Relaxed structures from a DFT study of interstitial H in amorphous In-Ga oxide (In:Ga = 2:1)

They can include metastable forms and reference structures, such as a clean host or a free molecule. Learned potentials proposed many of the starting structures, and made any amorphous part.

A periodic cell (Ga24HIn48O108, charge -1), relaxed in r2SCAN:
181
Lattice="13.2072 0 0 0 13.2072 0 0 0 13.2072" pbc="T T T"
O 10.993 8.456 -0.001
Ga 12.575 7.537 0.073
O 4.375 11.995 0.052
O 13.078 3.807 0.168
O 4.769 7.717 0.213
Ga 1.527 0.274 0.305
O 12.893 0.826 0.311
O 0.659 8.89 0.331
In 5.447 5.741 0.447
O 9.759 11.373 0.383
Ga 11.358 4.542 0.579
In 1.683 5.098 0.554
O 3.87 4.293 0.766
O 6.568 9.833 0.995
In 11.271 12.69 1.06
In 7.864 11.454 1.229
O 9.849 0.941 1.389
O 12.071 6.233 1.369
Ga 3.509 11.227 1.405
In 7.061 2.811 1.471
O 2.265 6.876 1.523
O 1.758 11.941 1.484
O 6.923 4.841 1.598
In 0.155 10.45 1.671
O 5.257 1.736 1.754
O 8.781 7.464 1.795
O 1.844 1.324 1.938
O 3.501 9.452 1.873
In 13.107 2.497 1.961
In 3.386 2.878 2.264
O 11.252 3.713 2.312
In 5.494 8.832 2.341
O 1.432 3.99 2.373
O 12.025 11.616 2.657
O 7.209 12.781 2.727
O 5.686 6.89 2.943
Ga 9.341 8.852 2.885
O 8.885 10.562 2.911
In 7.761 6.133 3.041
Ga 11.53 6.628 3.027
O 3.971 12.114 3.064
Ga 2.36 0.021 3.214
O 12.053 1.198 3.174
In 10.089 1.946 3.196
O 8.152 2.748 3.193
In 2.383 8.195 3.235
O 0.646 9.244 3.239
O 11.098 8.413 3.27
In 5.546 0.525 3.498
O 3.523 1.347 3.974
O 3.673 4.107 3.974
O 10.051 5.863 4.038
O 6.169 9.855 4.078
In 1.456 5.069 4.191
O 12.764 6.078 4.277
O 8.448 8.078 4.432
In 8.209 11.911 4.36
In 12.115 12.742 4.449
O 9.806 0.064 4.547
In 4.817 5.811 4.522
O 2.863 6.655 4.545
O 1.121 12.739 4.469
O 3.288 9.505 4.728
O 6.978 5.29 4.821
In 12.485 9.176 4.761
O 0.113 3.42 4.864
In 11.444 4.359 4.922
O 5.958 2.077 4.979
In 4.686 11.07 4.988
O 9.967 2.898 5.217
In 7.767 3.223 5.199
O 6.338 12.636 5.274
Ga 9.823 7.203 5.364
O 11.624 10.911 5.415
Ga 7.128 9.075 5.468
In 4.006 2.78 5.593
O 0.816 8.273 5.92
O 8.345 10.459 6.027
O 11.274 8.016 6.087
In 1.869 0.238 6.236
O 3.739 12.592 6.202
O 6.33 7.645 6.332
Ga 2.454 9.016 6.254
O 12.085 0.537 6.367
O 4.424 4.867 6.448
Ga 6.227 0.862 6.548
In 10.011 0.946 6.459
O 2.186 2.267 6.517
O 1.297 5.208 6.481
Ga 0.751 3.412 6.589
Ga 7.214 5.986 6.74
O 7.984 1.529 6.826
O 8.957 6.548 6.811
O 5.549 10.331 6.862
O 11.609 5.095 6.966
In 12.915 6.826 7.009
O 7.344 4.088 7.087
In 10.505 10.52 7.083
O 4.972 2.093 7.422
In 2.902 6.077 7.431
O 3.614 8.052 7.442
O 2.168 10.479 7.36
In 7.46 11.373 7.843
O 9.517 12.329 7.774
In 4.097 11.534 7.968
O 13.06 3.037 8.106
O 6.03 12.893 8.075
O 1.044 13.015 8.089
O 10.505 2.14 8.219
O 12.381 10.292 8.181
In 5.382 4.172 8.262
In 5.6 8.491 8.288
Ga 0.722 11.218 8.34
In 12.545 1.047 8.382
Ga 11.36 3.903 8.453
O 6.483 6.064 8.505
O 1.351 7.262 8.473
O 10.079 9.015 8.489
In 8.416 2.882 8.561
In 9.92 6.742 8.616
O 7.351 9.491 8.689
O 9.638 4.625 9.012
O 11.933 7.168 8.97
O 3.783 5.317 9.129
In 2.455 8.887 9.305
In 5.082 1.165 9.391
O 4.229 9.977 9.383
Ga 11.758 9.127 9.529
O 6.433 2.887 9.565
O 3.492 12.743 9.638
O 11.878 12.938 9.813
H 0.864 4.98 9.858
O 1.482 10.632 9.885
In 9.8 13.118 9.964
O 8.27 11.717 10.125
O 3.606 2.435 10.216
In 8.764 9.465 10.172
O 8.592 1.643 10.316
O 11.692 4.203 10.306
In 0.456 6.701 10.33
O 8.905 7.23 10.364
O 5.524 7.649 10.38
In 2.234 0.892 10.643
O 0.292 1.739 10.611
In 7.113 6.108 10.551
Ga 4.107 6.425 10.57
O 10.719 10.198 10.739
O 13.046 8.681 10.82
O 5.636 0.017 11.016
O 2.65 7.477 10.995
O 8.122 4.363 11.171
Ga 10.019 4.407 11.188
In 4.09 11.261 11.189
Ga 7.241 2.71 11.328
In 0.272 3.729 11.266
O 6.027 10.496 11.339
Ga 7.013 12.046 11.412
Ga 12.512 0.385 11.553
O 4.97 5.154 11.59
Ga 3.944 3.493 11.814
In 0.679 10.423 11.779
O 0.994 12.638 11.771
O 2.217 4.153 11.938
O 10.653 0.356 11.971
O 8.508 9.248 12.232
O 5.568 2.636 12.291
O 2.725 10.127 12.302
O 0.388 6.308 12.381
In 6.351 8.759 12.375
O 10.439 5.695 12.519
O 10.561 3.212 12.585
O 7.152 6.762 12.598
Ga 10.629 10.161 12.575
O 2.962 1.133 12.65
Ga 9.707 1.646 12.914
In 9.193 7.319 12.867
In 5.191 0.675 13.029
O 7.978 2.205 12.973
O 12.317 11.075 13.041
O 7.183 12.808 13.042
In 2.732 8.224 13.159

A periodic cell (Ga24HIn48O108, charge -1), relaxed in HSE06:
181
Lattice="13.2072 0 0 0 13.2072 0 0 0 13.2072" pbc="T T T"
Ga 12.588 7.542 0.094
O 4.377 11.983 0.064
O 13.084 3.821 0.153
O 4.769 7.71 0.192
Ga 1.517 0.263 0.307
O 12.893 0.828 0.323
O 0.655 8.909 0.342
In 5.431 5.737 0.421
O 9.741 11.348 0.38
Ga 11.36 4.544 0.552
In 1.704 5.094 0.56
O 3.861 4.341 0.834
O 6.604 9.789 1.018
In 11.248 12.676 1.014
In 7.854 11.441 1.236
O 9.872 0.949 1.389
O 12.044 6.236 1.362
Ga 3.502 11.234 1.421
In 7.055 2.828 1.472
O 2.243 6.902 1.495
O 1.752 11.934 1.479
O 6.888 4.852 1.603
O 5.266 1.739 1.746
In 0.145 10.462 1.678
O 8.778 7.449 1.818
O 1.856 1.325 1.933
In 13.095 2.495 1.942
O 3.518 9.457 1.879
In 3.382 2.884 2.266
O 11.246 3.698 2.258
O 1.42 3.983 2.373
In 5.491 8.847 2.365
O 12.029 11.662 2.628
O 7.184 12.749 2.732
Ga 9.343 8.842 2.902
O 8.868 10.548 2.921
In 7.721 6.144 3.041
Ga 11.518 6.602 3.028
O 5.678 6.919 2.985
O 3.957 12.118 3.075
Ga 2.36 0.037 3.219
O 12.063 1.249 3.225
In 10.102 1.972 3.182
O 8.155 2.752 3.18
In 2.366 8.206 3.217
O 0.634 9.259 3.246
O 11.093 8.39 3.285
In 5.543 0.527 3.492
O 3.539 1.35 3.968
O 3.66 4.089 3.986
O 10.062 5.843 4.053
O 6.152 9.843 4.106
In 1.438 5.059 4.187
O 12.761 6.051 4.261
In 8.202 11.917 4.356
In 12.101 12.748 4.434
O 9.786 0.069 4.541
In 4.785 5.79 4.501
O 2.842 6.64 4.482
O 8.463 8.079 4.452
O 1.115 12.773 4.471
O 3.281 9.498 4.729
O 6.962 5.305 4.821
In 12.482 9.155 4.773
O 0.114 3.444 4.906
O 5.966 2.082 4.969
In 11.451 4.365 4.975
In 4.678 11.064 5.005
O 9.964 2.912 5.197
In 7.768 3.23 5.178
O 6.319 12.646 5.265
Ga 9.836 7.185 5.364
O 11.62 10.897 5.403
Ga 7.151 9.082 5.474
In 4.017 2.775 5.589
O 0.818 8.271 5.932
O 8.324 10.491 6.026
O 11.303 7.967 6.08
In 1.879 0.244 6.23
O 3.717 12.566 6.214
Ga 2.461 9.001 6.257
O 12.032 0.499 6.363
In 9.989 0.96 6.439
O 4.429 4.876 6.44
O 6.391 7.682 6.404
Ga 6.234 0.868 6.538
O 2.198 2.264 6.501
O 1.32 5.217 6.504
Ga 0.779 3.425 6.614
Ga 7.227 5.988 6.749
O 7.984 1.532 6.821
O 8.98 6.519 6.81
O 5.522 10.351 6.883
O 11.64 5.093 6.998
In 12.937 6.827 7.03
O 7.371 4.078 7.061
In 10.523 10.578 7.096
O 4.978 2.092 7.41
O 3.621 8.037 7.44
O 2.178 10.45 7.379
In 2.918 6.069 7.46
In 7.465 11.395 7.842
O 9.501 12.339 7.783
In 4.088 11.534 7.982
O 13.068 3.005 8.105
O 6.033 12.901 8.067
O 1.021 13.003 8.053
O 10.498 2.166 8.183
In 5.402 4.157 8.238
O 12.377 10.324 8.191
In 12.523 1.03 8.338
In 5.599 8.544 8.29
Ga 0.738 11.209 8.334
Ga 11.379 3.893 8.469
O 6.508 5.992 8.51
O 1.366 7.261 8.492
O 10.087 9.041 8.46
In 8.426 2.896 8.551
In 9.943 6.744 8.6
O 7.337 9.548 8.719
O 9.657 4.628 9.036
O 11.94 7.187 8.969
O 3.803 5.29 9.13
In 2.455 8.892 9.314
In 5.092 1.152 9.388
O 4.221 9.978 9.393
O 6.436 2.868 9.55
Ga 11.76 9.135 9.519
O 3.492 12.728 9.653
O 11.843 13.004 9.812
H 0.868 4.997 9.879
O 1.473 10.626 9.887
In 9.781 13.14 9.987
O 3.598 2.402 10.187
In 8.778 9.46 10.157
O 8.283 11.73 10.161
O 8.606 1.669 10.308
O 11.713 4.194 10.31
In 0.46 6.72 10.347
O 8.905 7.243 10.309
O 5.545 7.634 10.335
In 7.142 6.121 10.529
Ga 4.13 6.428 10.548
O 0.322 1.745 10.639
In 2.234 0.869 10.656
O 10.715 10.174 10.74
O 13.052 8.693 10.808
O 5.637 0.008 11.015
O 2.676 7.479 10.984
O 8.114 4.367 11.157
Ga 10.019 4.41 11.164
In 4.092 11.247 11.205
Ga 7.241 2.718 11.321
In 0.292 3.728 11.27
O 6.016 10.482 11.373
Ga 7.004 12.032 11.424
Ga 12.509 0.414 11.55
O 4.951 5.152 11.59
Ga 3.952 3.487 11.731
In 0.672 10.424 11.781
O 0.961 12.631 11.772
O 10.654 0.365 11.992
O 2.233 4.113 11.964
O 8.513 9.213 12.21
O 5.548 2.623 12.262
O 2.713 10.118 12.288
O 0.411 6.332 12.392
In 6.367 8.749 12.392
O 10.419 5.694 12.502
O 2.961 1.081 12.642
O 10.55 3.22 12.563
O 7.157 6.756 12.578
Ga 10.621 10.14 12.572
Ga 9.703 1.667 12.925
In 9.192 7.309 12.891
In 5.184 0.666 13.024
O 7.964 2.211 12.977
O 12.303 11.058 13.043
In 2.735 8.226 13.144
O 7.159 12.788 13.056
O 10.993 8.442 13.204

A periodic cell (Ga24HIn48O108, charge -1), relaxed in r2SCAN:
181
Lattice="13.2072 0 0 0 13.2072 0 0 0 13.2072" pbc="T T T"
In 2.674 8.299 0.016
O 10.96 8.53 0.042
O 12.971 0.9 0.241
O 13.195 3.913 0.16
Ga 12.563 7.648 0.23
O 4.692 7.66 0.223
O 0.652 9.036 0.349
In 5.45 5.693 0.418
O 9.789 11.4 0.439
Ga 11.424 4.584 0.542
In 1.746 5.194 0.62
O 3.826 4.299 0.757
O 6.316 9.925 0.925
Ga 3.4 11.26 1.085
In 11.266 12.846 1.063
In 7.866 11.307 1.178
O 9.832 1.115 1.284
O 12.03 6.268 1.425
O 1.709 12.013 1.465
In 7.191 2.836 1.602
O 2.247 6.941 1.607
O 2.032 1.38 1.7
O 5.356 1.786 1.747
O 6.867 4.844 1.662
In 0.19 10.574 1.715
O 8.731 7.348 1.837
O 3.439 9.514 1.839
In 13.185 2.484 1.861
O 11.346 3.73 2.231
In 3.448 2.923 2.306
In 5.403 8.768 2.278
O 1.456 3.997 2.422
O 11.878 11.56 2.596
O 7.213 12.711 2.632
Ga 9.289 8.709 2.947
O 8.804 10.401 2.869
O 4.027 12.109 2.85
O 12.086 1.115 2.985
Ga 2.381 13.188 2.977
In 10.199 2.03 3.143
Ga 11.476 6.451 3.123
O 5.63 6.879 3.067
In 7.665 6.085 3.168
O 0.59 9.205 3.198
O 8.315 2.939 3.262
In 2.365 8.205 3.275
In 5.545 0.472 3.425
O 11.018 8.247 3.377
O 3.505 1.316 3.921
O 3.687 4.124 4.043
O 6.127 9.738 4.019
O 10.052 5.755 4.245
In 1.434 5.029 4.274
In 8.194 11.808 4.28
In 12.09 12.68 4.343
O 1.118 12.751 4.258
O 12.741 6.021 4.386
O 9.775 13.191 4.416
O 8.359 7.932 4.473
In 4.801 5.834 4.704
O 2.818 6.653 4.667
In 12.456 9.105 4.717
O 3.235 9.505 4.711
In 4.68 11.03 4.815
O 6.018 2.037 4.902
O 0.105 3.369 4.954
O 6.917 5.192 4.982
O 10.1 2.765 5.249
In 11.463 4.333 5.219
O 6.33 12.56 5.176
In 7.872 3.152 5.292
O 11.678 10.864 5.391
Ga 9.776 7.187 5.465
Ga 6.983 8.995 5.505
In 4.07 2.736 5.588
O 0.791 8.27 5.94
O 8.319 10.317 5.944
In 1.905 0.181 6.02
O 3.742 12.48 6.062
O 12.008 0.509 6.165
O 11.208 8.098 6.172
Ga 2.454 8.977 6.245
In 9.914 0.73 6.379
O 6.277 7.506 6.417
Ga 6.249 0.772 6.457
O 2.241 2.17 6.551
Ga 0.812 3.296 6.648
O 4.394 4.743 6.59
O 1.247 5.122 6.598
O 5.587 10.199 6.731
O 7.967 1.434 6.778
Ga 7.25 5.837 6.872
O 8.905 6.686 6.983
In 10.546 10.321 7.012
O 8.034 4.098 7.138
O 11.617 5.273 7.184
In 12.918 6.97 7.152
O 5.035 1.983 7.352
In 2.864 6.053 7.439
O 3.579 8.014 7.435
O 2.201 10.386 7.406
O 9.543 12.097 7.667
In 7.531 11.261 7.766
In 4.168 11.501 7.841
O 0.987 12.896 7.817
O 12.853 2.852 8.005
O 6.075 12.762 7.983
In 12.403 0.778 8.149
O 12.436 10.232 8.207
In 5.551 8.481 8.289
O 10.311 1.486 8.377
Ga 0.774 11.167 8.361
In 8.618 2.774 8.646
In 5.088 4.02 8.56
O 6.418 5.729 8.553
O 1.337 7.24 8.593
O 10.073 9.011 8.578
In 9.965 6.75 8.721
Ga 11.939 4.29 8.764
O 7.293 9.467 8.766
O 11.933 7.257 9.124
O 3.624 5.423 9.207
In 5.211 1.083 9.313
In 2.49 8.906 9.291
O 4.259 10.03 9.325
O 3.529 12.878 9.415
O 6.601 2.745 9.467
O 10.219 4.476 9.488
Ga 11.762 9.195 9.617
O 12.011 12.836 9.833
In 2.104 1.227 9.86
O 3.876 2.703 9.904
O 1.667 10.745 9.939
In 9.873 13.12 9.921
H 12.859 2.122 9.956
O 13.15 4.817 10.029
O 8.283 11.73 10.079
In 8.757 9.46 10.21
O 8.834 7.172 10.396
O 5.41 7.628 10.353
In 0.47 6.804 10.5
O 8.716 1.704 10.611
In 6.968 6.123 10.571
Ga 3.939 6.375 10.727
O 12.47 2.171 10.841
O 13.136 8.862 10.839
O 10.678 10.204 10.81
In 3.931 11.489 11.036
O 5.633 13.201 10.996
O 2.63 7.651 11.081
O 8.002 4.39 11.152
Ga 7.17 2.723 11.318
Ga 9.825 4.476 11.347
Ga 6.98 11.961 11.323
O 5.782 10.583 11.439
In 0.776 3.507 11.47
O 5.072 5.141 11.546
Ga 12.496 0.375 11.58
O 1.094 12.833 11.629
Ga 3.854 3.455 11.757
O 2.44 4.767 11.752
In 0.752 10.595 11.799
O 10.637 0.265 11.981
O 2.362 2.054 12.131
O 5.463 2.58 12.183
O 8.32 9.275 12.238
In 6.196 8.766 12.311
O 10.526 3.27 12.55
O 10.441 5.771 12.526
O 0.453 6.502 12.54
O 2.848 10.358 12.519
O 7.102 6.793 12.623
Ga 10.754 10.277 12.634
Ga 9.613 1.654 12.708
In 9.129 7.391 12.91
O 7.85 2.199 13.007
O 12.371 11.234 13.006
O 7.21 12.681 12.982
In 5.503 0.691 13.07
O 3.738 12.748 13.115
Ga 1.754 0.515 13.198

A periodic cell (Ga24HIn48O108, charge -1), relaxed in HSE06:
181
Lattice="13.2072 0 0 0 13.2072 0 0 0 13.2072" pbc="T T T"
In 2.689 8.308 0
O 10.96 8.516 0.048
O 13.203 3.925 0.164
Ga 12.573 7.649 0.228
O 4.705 7.664 0.206
O 12.96 0.914 0.257
In 5.442 5.697 0.398
O 0.658 9.037 0.357
O 9.77 11.388 0.424
Ga 11.428 4.596 0.528
In 1.762 5.193 0.626
O 3.832 4.324 0.807
O 6.422 9.842 0.955
In 11.254 12.827 1.032
Ga 3.371 11.266 1.09
In 7.869 11.319 1.203
O 9.86 1.112 1.289
O 12.019 6.277 1.42
O 1.694 11.999 1.484
In 7.166 2.864 1.591
O 2.242 6.962 1.573
O 2.033 1.372 1.694
O 5.362 1.781 1.74
O 6.84 4.866 1.675
In 0.174 10.571 1.718
O 3.462 9.517 1.829
In 13.167 2.489 1.859
O 8.725 7.354 1.86
O 11.333 3.726 2.196
In 3.435 2.914 2.302
In 5.405 8.784 2.296
O 1.449 3.991 2.421
O 11.892 11.605 2.583
O 7.192 12.689 2.653
O 8.809 10.41 2.891
O 4.015 12.105 2.856
O 12.088 1.163 3.036
Ga 9.289 8.717 2.965
Ga 2.373 13.187 2.977
In 10.2 2.05 3.134
Ga 11.477 6.456 3.121
O 5.614 6.909 3.102
O 8.29 2.896 3.248
In 7.624 6.122 3.172
O 0.584 9.215 3.205
In 2.353 8.211 3.252
In 5.534 0.471 3.42
O 11.018 8.249 3.386
O 3.513 1.312 3.906
O 3.676 4.091 4.043
O 6.104 9.731 4.046
O 10.073 5.756 4.249
In 1.414 5.026 4.268
In 8.182 11.816 4.292
In 12.076 12.697 4.342
O 1.11 12.777 4.261
O 12.744 6.016 4.368
O 9.759 13.183 4.43
O 8.369 7.938 4.489
O 2.805 6.634 4.593
In 4.765 5.789 4.667
In 12.46 9.096 4.729
O 3.224 9.492 4.706
In 4.664 11.023 4.833
O 6.006 2.039 4.902
O 0.096 3.398 4.973
O 6.899 5.213 4.977
O 10.091 2.786 5.227
In 11.46 4.344 5.237
O 6.298 12.567 5.17
In 7.864 3.149 5.269
O 11.683 10.856 5.384
Ga 9.791 7.18 5.464
Ga 6.994 9.002 5.514
In 4.063 2.723 5.585
O 0.794 8.265 5.949
O 8.285 10.346 5.945
In 1.897 0.174 6.019
O 3.709 12.451 6.076
O 11.973 0.494 6.176
O 11.225 8.083 6.169
Ga 2.462 8.961 6.248
In 9.901 0.737 6.373
Ga 6.241 0.776 6.448
O 2.23 2.162 6.519
O 6.346 7.546 6.494
O 4.389 4.743 6.578
O 1.282 5.122 6.6
Ga 0.819 3.307 6.653
O 5.547 10.213 6.749
O 7.958 1.43 6.753
Ga 7.258 5.835 6.877
O 8.943 6.627 6.974
In 10.576 10.359 7.028
O 8.021 4.075 7.111
O 11.663 5.271 7.189
In 12.932 6.973 7.16
O 5.024 1.976 7.351
O 3.586 7.995 7.431
O 2.208 10.351 7.429
In 2.878 6.041 7.466
O 9.533 12.098 7.658
In 7.541 11.286 7.767
O 0.944 12.865 7.771
In 4.163 11.502 7.854
O 12.847 2.85 7.99
O 6.078 12.767 7.976
In 12.394 0.786 8.145
O 12.435 10.243 8.22
In 5.554 8.528 8.291
O 10.283 1.493 8.362
Ga 0.783 11.156 8.357
In 5.1 3.997 8.543
In 8.598 2.767 8.622
O 6.439 5.662 8.555
O 1.347 7.242 8.605
O 10.078 9.022 8.554
In 9.983 6.756 8.707
Ga 11.959 4.287 8.775
O 7.275 9.535 8.796
O 11.939 7.267 9.116
O 3.643 5.399 9.214
In 5.219 1.066 9.315
In 2.489 8.909 9.297
O 4.247 10.033 9.342
O 3.537 12.867 9.424
O 6.604 2.717 9.461
O 10.243 4.497 9.487
Ga 11.769 9.19 9.616
In 2.11 1.257 9.803
O 11.976 12.877 9.829
O 3.903 2.695 9.893
O 1.649 10.734 9.943
In 9.86 13.163 9.939
H 12.953 2.089 9.977
O 13.175 4.82 10.03
O 8.304 11.755 10.119
In 8.769 9.453 10.19
O 8.822 7.172 10.338
O 5.437 7.619 10.317
In 0.473 6.807 10.501
O 8.722 1.725 10.6
In 6.985 6.122 10.552
Ga 3.976 6.388 10.704
O 12.505 2.177 10.828
O 13.142 8.857 10.84
O 10.68 10.165 10.812
In 3.938 11.484 11.047
O 5.634 13.188 10.997
O 8.003 4.388 11.129
O 2.656 7.644 11.075
Ga 7.182 2.721 11.314
Ga 9.821 4.483 11.332
Ga 6.981 11.952 11.345
In 0.782 3.514 11.485
O 5.07 5.144 11.55
O 5.777 10.576 11.484
Ga 12.495 0.395 11.576
Ga 3.86 3.441 11.722
O 1.05 12.805 11.669
O 2.449 4.738 11.779
In 0.742 10.593 11.806
O 10.641 0.29 11.993
O 2.362 2.047 12.123
O 5.47 2.572 12.18
O 8.34 9.239 12.204
In 6.226 8.757 12.326
O 10.546 3.286 12.525
O 10.408 5.771 12.531
O 0.45 6.499 12.53
O 2.835 10.36 12.516
O 7.111 6.782 12.605
Ga 10.736 10.251 12.632
Ga 9.635 1.686 12.734
In 9.124 7.386 12.939
O 7.873 2.234 13.015
O 12.352 11.2 13.018
O 7.168 12.672 13.01
In 5.479 0.688 13.065
O 3.733 12.736 13.117
Ga 1.734 0.532 13.188

A periodic cell (Ga24HIn48O108, charge -1), relaxed in r2SCAN:
181
Lattice="13.2072 0 0 0 13.2072 0 0 0 13.2072" pbc="T T T"
Ga 12.593 7.671 0.031
O 4.348 11.968 0.027
O 12.896 0.793 0.173
Ga 1.515 0.373 0.315
O 4.775 7.688 0.259
O 0.698 8.969 0.306
O 12.93 3.819 0.423
In 5.411 5.684 0.42
O 9.761 11.411 0.386
In 1.643 5.104 0.518
O 3.793 4.227 0.677
Ga 11.344 4.723 0.798
O 6.535 9.851 0.998
In 11.228 12.852 1.008
O 9.903 1.227 1.085
In 7.847 11.471 1.202
In 7.122 2.819 1.414
O 11.986 6.402 1.387
Ga 3.502 11.295 1.446
O 1.764 12.007 1.425
O 2.269 6.886 1.464
In 0.159 10.578 1.591
O 5.312 1.756 1.733
O 6.782 4.831 1.713
O 8.735 7.439 1.819
O 3.474 9.491 1.791
O 1.767 1.408 1.996
In 13.117 2.672 2.332
In 3.416 2.918 2.281
In 5.452 8.833 2.341
O 11.127 3.84 2.439
O 1.484 4.114 2.402
O 11.96 11.665 2.566
O 7.258 12.811 2.714
Ga 9.253 8.847 2.908
O 8.843 10.563 2.887
O 11.922 1.163 3.034
In 9.999 1.961 3.106
In 7.681 6.143 3.106
Ga 11.498 6.724 3.084
O 5.657 6.934 3.077
In 2.35 8.217 3.147
O 0.621 9.291 3.127
O 3.948 12.163 3.07
O 8.08 2.684 3.228
Ga 2.354 0.12 3.289
O 11.036 8.492 3.269
In 5.614 0.584 3.49
O 3.61 1.4 3.885
O 3.69 4.146 4
O 6.128 9.905 4.028
O 10.027 5.95 4.105
In 1.47 5.165 4.211
O 12.751 6.113 4.259
O 8.335 8.069 4.436
In 8.176 11.873 4.365
O 1.057 12.758 4.407
In 12.078 12.768 4.395
O 9.776 0.063 4.532
O 13.152 3.38 4.596
O 2.849 6.75 4.587
O 3.305 9.445 4.641
In 4.809 5.838 4.65
In 12.483 9.289 4.653
O 7.003 5.21 4.908
In 4.614 11.087 4.939
In 11.367 4.45 4.965
O 5.958 2.075 5.05
O 6.283 12.621 5.248
O 9.972 2.897 5.265
In 7.795 3.159 5.291
Ga 9.719 7.278 5.406
O 11.631 10.972 5.399
Ga 6.941 9.096 5.496
In 3.929 2.713 5.595
O 0.781 8.284 5.811
O 8.298 10.383 5.993
O 11.118 8.254 6.053
Ga 2.56 8.745 6.138
O 2.044 1.954 6.206
O 3.579 12.444 6.202
Ga 0.665 3.123 6.272
O 1.439 4.832 6.327
O 6.27 7.537 6.277
O 12.148 0.547 6.383
In 1.531 12.994 6.447
In 10.017 0.817 6.495
O 4.462 4.747 6.494
Ga 6.211 0.815 6.563
Ga 7.214 5.921 6.759
O 5.571 10.182 6.754
O 7.979 1.446 6.87
O 11.695 5.424 6.928
O 8.954 6.518 6.871
In 10.478 10.308 6.993
In 12.784 7.248 7.121
O 7.509 4.039 7.251
O 4.889 2.006 7.432
O 3.607 7.769 7.408
O 2.281 10.096 7.378
In 2.805 5.828 7.477
O 12.748 3.001 7.713
O 9.534 12.11 7.708
In 7.464 11.277 7.832
In 4.079 11.396 7.926
O 12.397 9.886 8.023
Ga 0.65 11.05 8.003
O 5.997 12.773 8.035
H 1.936 1.721 8.061
In 5.432 4.053 8.291
In 5.555 8.347 8.265
O 1.519 0.948 8.482
In 12.528 1.073 8.475
O 10.313 1.552 8.502
Ga 11.902 4.428 8.494
O 6.425 6.055 8.491
O 1.282 7.077 8.482
O 9.98 8.966 8.568
In 8.519 2.738 8.715
In 9.865 6.762 8.684
O 7.282 9.396 8.708
O 11.858 7.206 9.068
O 3.767 5.15 9.155
In 2.429 8.839 9.234
O 10.179 4.572 9.253
O 4.264 9.854 9.345
In 5.023 1.041 9.37
O 6.457 2.665 9.527
Ga 11.707 9.132 9.602
O 3.505 12.614 9.62
O 1.299 10.553 9.676
O 12.07 12.685 9.713
In 9.932 12.969 9.819
O 12.935 4.751 9.974
O 8.257 11.726 10.075
In 8.687 9.483 10.207
O 3.63 2.379 10.269
In 0.428 6.678 10.407
O 5.427 7.577 10.42
O 8.902 7.123 10.465
In 2.185 0.879 10.564
O 0.125 1.672 10.62
In 7.023 6.138 10.551
Ga 4.029 6.311 10.559
O 8.585 1.546 10.666
O 8.043 4.309 10.731
O 10.654 10.255 10.723
O 12.956 8.652 10.939
O 2.559 7.359 10.954
O 5.607 13.19 11.039
In 4.17 11.234 11.14
Ga 9.847 4.438 11.171
Ga 7.173 2.696 11.348
O 6.112 10.511 11.351
Ga 7.064 12.118 11.409
Ga 12.549 0.171 11.514
In 13.14 3.453 11.591
O 4.874 5.068 11.617
In 0.726 10.451 11.657
O 1.138 12.613 11.738
O 10.683 0.209 11.825
O 10.896 3.072 11.79
Ga 3.798 3.384 11.912
O 1.998 4.047 11.929
O 2.76 10.009 12.04
O 8.442 9.206 12.243
O 5.595 2.618 12.353
O 0.284 6.283 12.443
In 6.318 8.748 12.4
Ga 9.712 1.703 12.456
O 7.126 6.688 12.606
Ga 10.671 10.238 12.566
O 2.962 1.252 12.673
O 10.211 5.476 12.693
O 8.236 2.794 12.93
In 9.158 7.318 12.909
O 12.345 11.137 12.919
In 5.14 0.66 13.042
O 7.225 12.922 13.039
In 2.753 8.252 13.122
O 10.953 8.481 13.133
